Relaxed point defects in Al2CO (R-3m)

Each is one defect in a periodic cell, named by the atoms that it adds and removes. Nearby atoms may have rearranged, and its site needn't be the most stable one. Unless it was free, the lattice is the bulk crystal's, which may come from another functional.

Sc in place of one Al atom (Al47C24O24Sc, charge -2, atomic moments summing to 1.1 μB), loosely relaxed in r2SCAN:
96
Lattice="-9.1875 -5.3044 0 -9.1875 5.3044 0 3.0625 -3.5363 -9.7519" pbc="T T T"
Sc -6.133 1.769 -9.245
O -9.206 -5.256 -8.832
O -3.046 -5.258 -8.841
O -6.128 -5.208 -8.813
O -10.67 -2.665 -8.833
O -7.686 -2.689 -8.834
O -4.562 -2.689 -8.84
O -1.581 -2.655 -8.836
O -13.424 -2.443 -8.805
O 1.164 -2.433 -8.803
O -6.123 -0.419 -8.811
O -9.275 -0.044 -8.819
O -2.98 -0.046 -8.816
Al -6.129 -5.312 -6.954
Al -3.062 -5.298 -6.96
Al -13.76 -2.631 -6.993
Al -4.586 -2.648 -6.955
Al 1.498 -2.63 -6.987
Al -9.175 0.006 -6.963
Al -6.126 -0.028 -7
Al -3.068 0.013 -6.957
Al -9.187 -5.299 -6.943
Al -10.715 -2.659 -6.948
Al -7.657 -2.657 -6.948
Al -1.527 -2.647 -6.949
C -12.244 -3.53 -6.152
C -6.119 -3.53 -6.171
C -3.058 -3.532 -6.171
C -13.777 -0.868 -6.157
C -10.722 -0.885 -6.18
C -7.66 -0.892 -6.158
C -4.585 -0.884 -6.16
C -1.528 -0.879 -6.158
C -9.197 1.767 -6.151
C -6.13 1.771 -6.241
C -7.663 -6.173 -6.138
C -9.185 -3.537 -6.15
Al -10.718 -4.418 -4.856
Al -7.661 -4.425 -4.853
Al -4.588 -4.418 -4.895
Al -12.248 -1.762 -4.893
Al -9.184 -1.776 -4.879
Al -6.12 -1.767 -4.898
Al -3.056 -1.758 -4.879
Al -0.004 -1.757 -4.856
Al -15.322 -1.746 -4.891
Al -10.716 0.883 -4.897
Al -7.667 0.876 -4.909
Al -4.588 0.883 -4.91
C -6.127 -5.3 -3.584
C -10.718 -2.656 -3.58
C -7.655 -2.658 -3.58
C -13.799 -2.645 -3.624
C -4.581 -2.645 -3.604
C -1.529 -2.648 -3.58
C -12.248 0.001 -3.593
C -9.194 -0.019 -3.607
C -6.126 0.003 -3.614
C -3.057 0.002 -3.584
C -7.659 2.654 -3.6
C -9.189 -5.305 -3.52
Al -12.272 -3.524 -2.831
Al -6.107 -3.526 -2.824
Al -16.83 -0.891 -2.755
Al -13.783 -0.881 -2.822
Al -10.724 -0.888 -2.813
Al -7.655 -0.884 -2.824
Al -4.594 -0.876 -2.824
Al -9.186 1.746 -2.833
Al -12.247 1.769 -2.816
Al -6.131 1.769 -2.831
Al -9.187 -3.522 -2.747
Al -1.543 -0.889 -2.747
O -12.345 -3.482 -0.986
O -6.036 -3.49 -0.981
O -9.184 1.665 -0.989
O -9.186 -3.342 -0.889
O -16.676 -0.98 -0.896
O -1.698 -0.975 -0.889
O -13.762 -0.873 -0.944
O -10.739 -0.873 -0.937
O -7.634 -0.873 -0.946
O -4.616 -0.866 -0.945
O -6.127 1.749 -0.949
O -12.248 1.75 -0.938
Al -13.781 -2.65 -0.009
Al -4.596 -2.653 -0.011
Al -10.741 -2.616 -0.003
Al -7.634 -2.618 -0.005
Al -15.273 0.006 -0.007
Al -12.251 0 -0.004
Al -9.187 0.003 -0.008
Al -6.125 0.003 -0.008
Al -3.105 0.008 -0.005
Al -10.736 2.617 -0.007
Al -7.64 2.616 -0.012

Sc in place of one Al atom (Al47C24O24Sc, charge -1, atomic moments summing to 0.8 μB), loosely relaxed in r2SCAN:
96
Lattice="-9.1875 -5.3044 0 -9.1875 5.3044 0 3.0625 -3.5363 -9.7519" pbc="T T T"
Al -7.683 -6.139 -9.751
Al -9.188 -3.535 -9.751
O -9.196 -5.277 -8.824
O -3.056 -5.278 -8.829
O -6.126 -5.23 -8.797
O -10.692 -2.659 -8.825
O -7.675 -2.672 -8.825
O -4.574 -2.67 -8.829
O -1.559 -2.656 -8.826
O -13.571 -2.528 -8.823
O 1.311 -2.518 -8.821
O -6.122 -0.259 -8.825
O -9.247 -0.031 -8.802
O -2.999 -0.032 -8.8
Al -13.767 -2.64 -6.968
Al 1.513 -2.639 -6.968
Al -6.124 -0.015 -6.976
Al -9.185 -5.299 -6.935
Al -6.127 -5.286 -6.935
Al -3.065 -5.3 -6.945
Al -10.717 -2.655 -6.94
Al -7.656 -2.651 -6.94
Al -4.589 -2.646 -6.945
Al -1.531 -2.649 -6.941
Al -9.199 -0.005 -6.939
Al -3.047 -0.002 -6.937
C -7.655 -6.179 -6.156
C -12.248 -3.535 -6.164
C -9.185 -3.532 -6.153
C -6.121 -3.521 -6.157
C -3.062 -3.532 -6.164
C -13.785 -0.874 -6.165
C -10.729 -0.886 -6.161
C -7.661 -0.881 -6.168
C -4.587 -0.877 -6.168
C -1.521 -0.883 -6.15
C -9.192 1.767 -6.165
C -6.127 1.773 -6.197
Al -10.717 -4.417 -4.856
Al -7.655 -4.417 -4.856
Al -4.592 -4.416 -4.875
Al -15.317 -1.766 -4.888
Al -12.254 -1.767 -4.882
Al -9.189 -1.77 -4.867
Al -6.123 -1.762 -4.886
Al -3.059 -1.764 -4.871
Al 0.002 -1.768 -4.865
Al -10.721 0.884 -4.877
Al -7.659 0.884 -4.898
Al -4.595 0.886 -4.898
C -9.186 -5.305 -3.557
C -6.123 -5.3 -3.588
C -10.726 -2.654 -3.585
C -7.651 -2.652 -3.586
C -1.53 -2.658 -3.587
C -13.793 -2.648 -3.603
C -4.584 -2.646 -3.591
C -12.252 -0.001 -3.588
C -9.191 -0.012 -3.596
C -6.127 0 -3.601
C -3.065 0.005 -3.59
C -7.66 2.645 -3.598
Al -12.265 -3.528 -2.817
Al -9.188 -3.518 -2.778
Al -6.112 -3.528 -2.814
Al -16.828 -0.895 -2.785
Al -13.783 -0.883 -2.812
Al -10.724 -0.886 -2.808
Al -7.656 -0.882 -2.813
Al -4.595 -0.878 -2.813
Al -1.546 -0.892 -2.785
Al -12.248 1.767 -2.807
Al -9.188 1.753 -2.818
Al -6.129 1.767 -2.819
O -12.314 -3.5 -0.954
O -6.066 -3.502 -0.951
O -9.187 1.697 -0.956
O -9.191 -3.273 -0.929
O -16.625 -1.014 -0.932
O -1.743 -1.004 -0.93
O -13.755 -0.877 -0.927
O -10.739 -0.862 -0.923
O -7.638 -0.861 -0.929
O -4.621 -0.873 -0.928
O -12.257 1.745 -0.923
O -6.117 1.744 -0.93
Sc -9.188 -5.302 -0.001
Al -13.782 -2.651 -0.001
Al -4.594 -2.651 -0.001
Al -7.633 -2.601 -0.001
Al -15.259 0 -0.001
Al -9.187 0.002 0
Al -6.125 0.002 -0.002
Al -3.117 0.005 0
Al -10.743 2.606 0.001
Al -7.63 2.606 -0.003

Sc in place of one Al atom (Al47C24O24Sc), loosely relaxed in r2SCAN:
96
Lattice="-9.1875 -5.3044 0 -9.1875 5.3044 0 3.0625 -3.5363 -9.7519" pbc="T T T"
Al -3.064 -3.548 -9.68
Al -4.608 -0.879 -9.68
Al -1.524 -0.875 -9.681
O -9.187 -5.3 -8.83
O -6.131 -5.305 -8.846
O -3.061 -5.307 -8.83
O -7.665 -2.657 -8.842
O -4.652 -2.689 -8.792
O -1.48 -2.683 -8.793
O 1.53 -2.65 -8.847
O -13.78 -2.643 -8.846
O -10.715 -2.645 -8.841
O -9.19 -0.007 -8.847
O -6.131 -0.002 -8.835
O -3.057 0.065 -8.797
Al -6.129 -5.294 -6.962
Al -10.717 -2.65 -6.954
Al -7.661 -2.654 -6.955
Al 1.527 -2.65 -6.962
Al -13.779 -2.646 -6.962
Al -9.194 -0.004 -6.962
Al -6.127 -0.001 -6.952
Al -9.186 -5.297 -6.946
Al -3.064 -5.303 -6.945
Al -4.604 -2.659 -6.931
Al -1.523 -2.659 -6.931
Al -3.053 0.013 -6.938
C -7.656 -6.181 -6.189
C -12.246 -3.525 -6.176
C -9.189 -3.531 -6.17
C -6.135 -3.537 -6.158
C -3.063 -3.535 -6.167
C -13.788 -0.874 -6.189
C -10.72 -0.882 -6.172
C -7.663 -0.885 -6.19
C -4.587 -0.882 -6.188
C -1.528 -0.882 -6.169
C -9.183 1.759 -6.176
C -6.125 1.773 -6.201
Al -10.715 -4.409 -4.879
Al -7.658 -4.419 -4.882
Al -4.594 -4.428 -4.88
Al -15.316 -1.752 -4.919
Al -12.239 -1.764 -4.896
Al -9.185 -1.77 -4.886
Al -6.132 -1.783 -4.893
Al -3.065 -1.77 -4.879
Al -0.009 -1.759 -4.893
Al -10.717 0.883 -4.879
Al -7.673 0.878 -4.915
Al -4.585 0.884 -4.914
C -13.728 -2.621 -3.679
C -6.126 -0.066 -3.682
C -7.715 2.685 -3.678
C -9.193 -5.298 -3.589
C -6.126 -5.308 -3.587
C -10.711 -2.654 -3.588
C -7.659 -2.659 -3.588
C -4.592 -2.659 -3.591
C -1.54 -2.654 -3.589
C -12.246 0.004 -3.591
C -9.189 -0.003 -3.589
C -3.063 -0.001 -3.593
Al -12.244 -3.532 -2.822
Al -9.187 -3.536 -2.808
Al -6.125 -3.536 -2.812
Al -16.853 -0.878 -2.818
Al -13.774 -0.88 -2.82
Al -10.721 -0.886 -2.812
Al -7.658 -0.892 -2.82
Al -4.594 -0.892 -2.823
Al -1.532 -0.885 -2.811
Al -12.251 1.767 -2.811
Al -9.198 1.77 -2.821
Sc -6.129 1.77 -2.706
O -12.262 -3.531 -0.924
O -9.188 -3.534 -0.927
O -6.122 -3.529 -0.926
O -16.842 -0.888 -0.92
O -13.782 -0.887 -0.923
O -10.724 -0.885 -0.926
O -7.651 -0.878 -0.923
O -4.6 -0.874 -0.925
O -1.531 -0.884 -0.925
O -12.249 1.769 -0.928
O -9.182 1.768 -0.923
O -6.131 1.769 -0.665
Al -9.187 -5.301 -0.007
Al -10.721 -2.654 -0.011
Al -4.592 -2.65 -0.012
Al -7.659 -2.65 -0.01
Al -15.311 0.006 -0.001
Al -12.253 0.003 -0.011
Al -9.192 -0.002 -0.003
Al -3.063 0.001 -0.002
Al -10.722 2.649 -0.01
